Relaxed surfaces of WNb3 (Immm)

Miller indices refer to the conventional cell with roughly a = 3.3 Å, b = 4.6 Å, c = 9.2 Å. A slab's termination, or an adsorbate's site, needn't be the most stable one. Unless it was free, the lattice is the bulk crystal's, which may come from another functional.

A (001) slab (9 Nb and 3 W atoms), relaxed in r2SCAN with the first 4 atoms held:
12
Lattice="3.2518 0 0 0 4.6044 0 0 0 26.4725" pbc="T T F"
Nb 0 2.302 12.041
Nb 1.626 0 12.171
W 0 0 14.431
Nb 1.626 2.302 14.431
Nb 1.626 0 7.497
Nb 0 2.302 7.563
Nb 0 0 9.778
W 1.626 2.302 9.774
Nb 1.626 0 16.721
Nb 0 2.302 16.789
W 1.626 2.302 18.911
Nb 0 0 19.061

A (112) slab (21 Nb and 7 W atoms), relaxed in r2SCAN:
28
Lattice="5.4384 0 0 0.977 5.5516 0 0 0 28.6836" pbc="T T F"
Nb 3.427 4.175 7.444
Nb 3.071 1.358 7.486
Nb 5.912 2.761 7.495
W 1.015 5.531 7.586
Nb 1.483 0.685 9.709
W 4.478 2.078 9.719
Nb 2.048 3.443 9.74
Nb 4.96 4.848 9.731
Nb 3.008 1.371 12.042
Nb 5.92 2.773 12.012
W 3.495 4.146 12.041
Nb 1.076 5.529 12.073
W 1.545 0.676 14.342
Nb 2.033 3.452 14.342
Nb 4.949 4.847 14.305
Nb 4.556 2.056 14.378
Nb 2.99 1.374 16.611
W 0.572 2.757 16.643
Nb 1.059 5.532 16.642
Nb 3.585 4.13 16.671
Nb 2.019 3.46 18.944
Nb 1.607 0.666 18.974
Nb 4.545 2.055 18.953
W 5.027 4.825 18.965
W 3.052 1.372 21.097
Nb 0.639 2.728 21.24
Nb 3.593 4.142 21.188
Nb 0.996 5.545 21.198

A (011) slab (12 Nb and 4 W atoms), relaxed in r2SCAN with the first 6 atoms held:
16
Lattice="3.2518 0 0 1.6259 5.1896 0 0 0 30.2258" pbc="T T F"
Nb 1.626 4.069 12.577
W 3.252 2.043 13.58
Nb 1.626 0.017 14.583
Nb 1.626 3.064 15.643
Nb 3.252 0.922 16.704
W 3.252 4.085 17.706
Nb 3.252 4.416 7.603
Nb 1.626 2.186 8.4
W 3.252 0.05 9.456
Nb 3.252 3.156 10.444
Nb 1.626 1.043 11.535
Nb 1.626 2.06 18.717
Nb 1.626 5.103 19.757
Nb 3.252 3.039 20.9
W 1.626 0.914 21.781
Nb 1.626 4.29 22.731

A (110) slab (18 Nb and 6 W atoms), relaxed in r2SCAN with the first 8 atoms held:
24
Lattice="5.4384 0 0 -2.517 4.8208 0 0 0 29.3889" pbc="T T F"
Nb 3.014 0.361 12.702
Nb -1.075 2.839 12.702
Nb 1.456 2.402 14.03
W 2.917 4.813 14.03
Nb 3.986 1.966 15.358
Nb -0.102 4.443 15.358
W 0.967 1.596 16.687
Nb 2.428 4.007 16.687
Nb 3.954 1.81 7.545
Nb -0.226 4.343 7.545
Nb 2.412 3.98 8.7
W 0.937 1.547 8.776
Nb 3.379 1.189 10.041
Nb -0.51 3.546 10.041
Nb 0.463 0.765 11.408
W 1.931 3.186 11.383
Nb 3.407 1.242 18.008
Nb -0.476 3.595 18.008
Nb 0.491 0.81 19.351
W 1.951 3.22 19.353
Nb 3.012 0.385 20.713
Nb -1.052 2.848 20.713
W 0.047 0.077 21.742
Nb 1.551 2.559 21.842

A (015) slab (42 Nb and 14 W atoms), relaxed in r2SCAN:
56
Lattice="3.2518 0 0 0 24.8303 0 0 0 26.8545" pbc="T T F"
Nb 1.626 22.914 7.636
Nb 1.626 4.994 8.117
Nb 0 17.492 8.061
W 0 24.78 8.413
W 1.626 12.452 8.465
Nb 0 7.167 8.662
Nb 1.626 19.654 8.696
Nb 0 14.483 9.014
Nb 1.626 2.072 9.109
Nb 1.626 9.247 9.468
Nb 0 21.833 9.633
W 0 4.228 10.037
W 1.626 16.692 9.957
Nb 0 11.51 10.25
Nb 1.626 23.989 10.498
Nb 0 18.831 10.85
Nb 1.626 6.386 10.855
Nb 1.626 13.622 11.248
Nb 0 1.256 11.408
W 0 8.491 11.628
W 1.626 20.943 11.755
Nb 0 15.8 12.066
Nb 1.626 3.382 12.155
Nb 1.626 10.621 12.456
Nb 0 23.097 12.656
Nb 1.626 17.92 13.025
Nb 0 5.503 13.086
W 0 12.776 13.336
W 1.626 0.424 13.519
Nb 1.626 7.696 13.769
Nb 0 20.11 13.83
Nb 1.626 14.933 14.198
Nb 0 2.578 14.398
Nb 0 9.818 14.699
Nb 1.626 22.23 14.789
W 0 17.086 15.099
W 1.626 4.709 15.226
Nb 1.626 11.944 15.447
Nb 0 24.408 15.606
Nb 0 6.814 16
Nb 1.626 19.199 16.005
Nb 0 14.041 16.357
Nb 1.626 1.69 16.605
W 1.626 8.971 16.817
W 0 21.338 16.897
Nb 1.626 16.197 17.222
Nb 0 3.953 17.387
Nb 0 11.127 17.745
Nb 1.626 23.547 17.841
Nb 1.626 6.033 18.193
Nb 0 18.375 18.158
W 0 0.748 18.389
W 1.626 13.25 18.441
Nb 0 8.206 18.737
Nb 1.626 20.537 18.794
Nb 0 15.116 19.219

A (013) slab (36 Nb and 12 W atoms), relaxed in r2SCAN:
48
Lattice="3.2518 0 0 0 16.6534 0 0 0 30.2113" pbc="T T F"
W 0 -0.001 7.717
Nb 0 13.199 8.159
Nb 1.626 5.002 8.272
Nb 1.626 1.877 8.625
Nb 0 10.441 8.682
Nb 0 7.021 9.284
Nb 1.626 15.37 9.28
W 0 3.848 9.981
W 1.626 12.136 9.981
Nb 1.626 8.898 10.556
Nb 0 0.581 10.678
Nb 0 14.065 11.25
Nb 1.626 5.75 11.264
Nb 0 10.828 11.824
Nb 1.626 2.543 11.873
W 0 7.63 12.507
W 1.626 15.965 12.558
Nb 0 4.393 13.245
Nb 1.626 12.71 13.234
Nb 0 1.213 13.828
Nb 1.626 9.516 13.792
Nb 1.626 6.365 14.437
Nb 0 14.693 14.412
W 1.626 3.143 15.13
W 0 11.445 15.082
Nb 0 8.224 15.775
Nb 1.626 16.548 15.799
Nb 0 5.072 16.419
Nb 1.626 13.375 16.384
Nb 0 1.878 16.978
Nb 1.626 10.196 16.967
W 1.626 6.958 17.704
W 0 15.277 17.653
Nb 0 12.046 18.338
Nb 1.626 3.761 18.387
Nb 0 8.838 18.947
Nb 1.626 0.524 18.962
Nb 1.626 14.008 19.533
Nb 0 5.69 19.656
W 0 2.453 20.23
W 1.626 10.74 20.23
Nb 1.626 7.567 20.927
Nb 0 15.871 20.931
Nb 1.626 4.147 21.53
Nb 0 12.711 21.586
Nb 0 9.586 21.939
Nb 1.626 1.389 22.053
W 1.626 14.59 22.494

A (114) slab (21 Nb and 7 W atoms), relaxed in r2SCAN with the first 12 atoms held:
28
Lattice="5.6369 0 0 0.9333 7.0607 0 0 0 26.2018" pbc="T T F"
Nb 3.756 5.552 10.889
Nb 0.938 5.638 10.987
W 0.943 1.065 11.813
Nb 3.761 1.065 11.813
Nb 1.881 3.554 12.639
Nb 4.699 3.639 12.737
Nb 2.818 6.127 13.563
W 5.637 6.127 13.563
Nb 5.642 1.555 14.389
Nb 2.823 1.641 14.486
Nb 0.943 4.129 15.312
W 3.761 4.129 15.312
Nb 0.96 2.675 7.621
Nb 3.736 2.728 7.644
Nb 1.843 5.062 8.307
W 4.652 5.045 8.436
Nb 4.703 0.489 9.114
Nb 1.894 0.545 9.174
Nb 5.659 3.05 10.098
W 2.829 3.064 10.083
Nb 4.683 6.622 16.13
Nb 1.866 6.671 16.172
W 1.9 2.132 17.049
Nb 4.692 2.158 17.091
Nb 2.857 4.599 17.884
Nb 5.696 4.689 17.961
W 0.01 0.035 18.489
Nb 2.875 0.152 18.634

A (103) slab (42 Nb and 14 W atoms), relaxed in r2SCAN:
56
Lattice="7.1221 0 0 2.9768 8.7145 0 0 0 30.4882" pbc="T T F"
Nb 1.683 1.806 7.68
Nb 4.576 0.885 8.174
Nb 6.215 5.157 8.179
W 0.065 0.017 8.665
W 1.529 4.289 8.673
Nb 4.078 3.416 9.065
Nb 5.632 7.858 9.053
Nb 6.726 2.559 9.634
Nb 8.249 6.916 9.563
Nb 3.858 5.985 10.097
Nb 2.29 1.635 10.28
W 6.403 5.115 10.745
W 4.892 0.757 10.785
Nb 1.862 4.239 11.289
Nb 3.333 8.573 11.273
Nb 4.519 3.34 11.894
Nb 6.016 7.656 11.869
Nb 7.183 2.405 12.506
Nb 8.707 6.757 12.455
W 2.664 1.516 13.014
W 4.162 5.881 12.977
Nb 5.254 0.621 13.527
Nb 6.752 5.008 13.515
Nb 2.299 4.089 14.125
Nb 3.781 8.428 14.112
Nb 4.962 3.174 14.732
Nb 6.448 7.524 14.729
W 7.563 2.282 15.244
W 9.051 6.639 15.244
Nb 3.042 1.391 15.757
Nb 4.533 5.755 15.76
Nb 5.705 0.475 16.363
Nb 7.199 4.851 16.376
Nb 2.75 3.943 16.962
Nb 4.229 8.271 16.973
W 5.339 3.049 17.474
W 6.819 7.398 17.511
Nb 0.821 2.159 17.982
Nb 2.273 6.522 18.034
Nb 3.485 1.224 18.594
Nb 4.964 5.622 18.619
Nb 6.142 0.325 19.199
Nb 7.648 4.706 19.215
W 3.112 3.808 19.703
W 4.578 8.164 19.744
Nb 5.714 2.929 20.208
Nb 7.123 7.294 20.391
Nb 1.278 2.006 20.854
Nb 2.732 6.363 20.925
Nb 3.926 1.148 21.424
Nb 5.348 5.421 21.435
W 6.475 0.275 21.816
W 7.939 4.547 21.823
Nb 3.428 3.679 22.314
Nb 4.766 8.122 22.31
Nb 6.321 2.759 22.808

A (121) slab (42 Nb and 14 W atoms), relaxed in r2SCAN:
56
Lattice="5.4384 0 0 2.3487 13.905 0 0 0 27.6724" pbc="T T F"
W 5.311 0.064 7.795
Nb 3.998 2.329 8.009
Nb 2.414 9.329 8.124
Nb 6.191 11.674 8.413
Nb 2.343 4.722 8.5
Nb 2.445 0.187 8.786
Nb 6.228 7.157 8.797
W 0.961 2.451 9.292
W 4.886 9.47 9.306
Nb 3.353 11.821 9.605
Nb 4.987 4.788 9.662
Nb 3.384 7.223 10.048
Nb 4.911 0.288 10.245
Nb 3.397 2.656 10.621
Nb 1.874 9.609 10.615
W 1.955 4.994 11.038
W 5.822 11.947 11.075
Nb 5.917 7.32 11.501
Nb 2.008 0.376 11.578
Nb 4.375 9.723 11.984
Nb 5.902 2.786 12.057
Nb 4.367 5.17 12.441
Nb 2.831 12.114 12.458
W 2.924 7.479 12.878
W 4.424 0.544 12.965
Nb 2.993 2.888 13.416
Nb 6.901 9.823 13.35
Nb 1.456 5.265 13.836
Nb 5.349 12.217 13.836
Nb 1.449 0.706 14.322
Nb 5.357 7.641 14.256
W 3.926 9.985 14.708
W 5.426 3.05 14.794
Nb 3.983 5.359 15.232
Nb 2.429 12.32 15.214
Nb 2.448 7.743 15.616
Nb 3.975 0.806 15.688
Nb 6.342 10.153 16.094
Nb 2.433 3.209 16.171
W 0.957 5.535 16.634
W 4.877 12.487 16.598
Nb 1.037 0.92 17.057
Nb 4.954 7.873 17.051
Nb 3.439 10.241 17.428
Nb 4.966 3.306 17.624
Nb 3.363 5.741 18.01
Nb 7.346 12.613 18.068
W 3.464 1.059 18.366
W 1.951 8.078 18.38
Nb 2.122 3.372 18.875
Nb 5.905 10.342 18.887
Nb 6.007 5.807 19.172
Nb 4.508 12.76 19.259
Nb 0.498 1.2 19.548
Nb 4.352 8.2 19.663
W 3.039 10.465 19.878

A (001) slab (27 Nb and 9 W atoms), relaxed in r2SCAN:
36
Lattice="3.2518 0 0 0 13.8133 0 0 0 28.863" pbc="T T F"
Nb 1.626 0 7.646
Nb 0 2.31 7.812
Nb 0 11.503 7.812
Nb 0 4.717 9.701
Nb 0 9.096 9.701
W 1.626 6.907 9.806
Nb 0 0 9.851
W 1.626 2.341 9.851
W 1.626 11.472 9.851
Nb 0 6.907 12.035
Nb 0 2.355 12.107
Nb 1.626 4.657 12.125
Nb 1.626 9.156 12.125
Nb 0 11.458 12.107
Nb 1.626 0 12.201
W 0 0 14.431
Nb 1.626 2.343 14.431
W 0 4.629 14.431
Nb 1.626 6.907 14.431
W 0 9.184 14.431
Nb 1.626 11.47 14.431
Nb 1.626 0 16.662
Nb 1.626 4.657 16.738
Nb 1.626 9.156 16.738
Nb 0 2.355 16.756
Nb 0 6.907 16.828
Nb 0 11.458 16.756
Nb 0 0 19.012
W 1.626 2.341 19.012
W 1.626 11.472 19.012
W 1.626 6.907 19.057
Nb 0 4.717 19.161
Nb 0 9.096 19.161
Nb 0 2.31 21.051
Nb 0 11.503 21.051
Nb 1.626 0 21.217
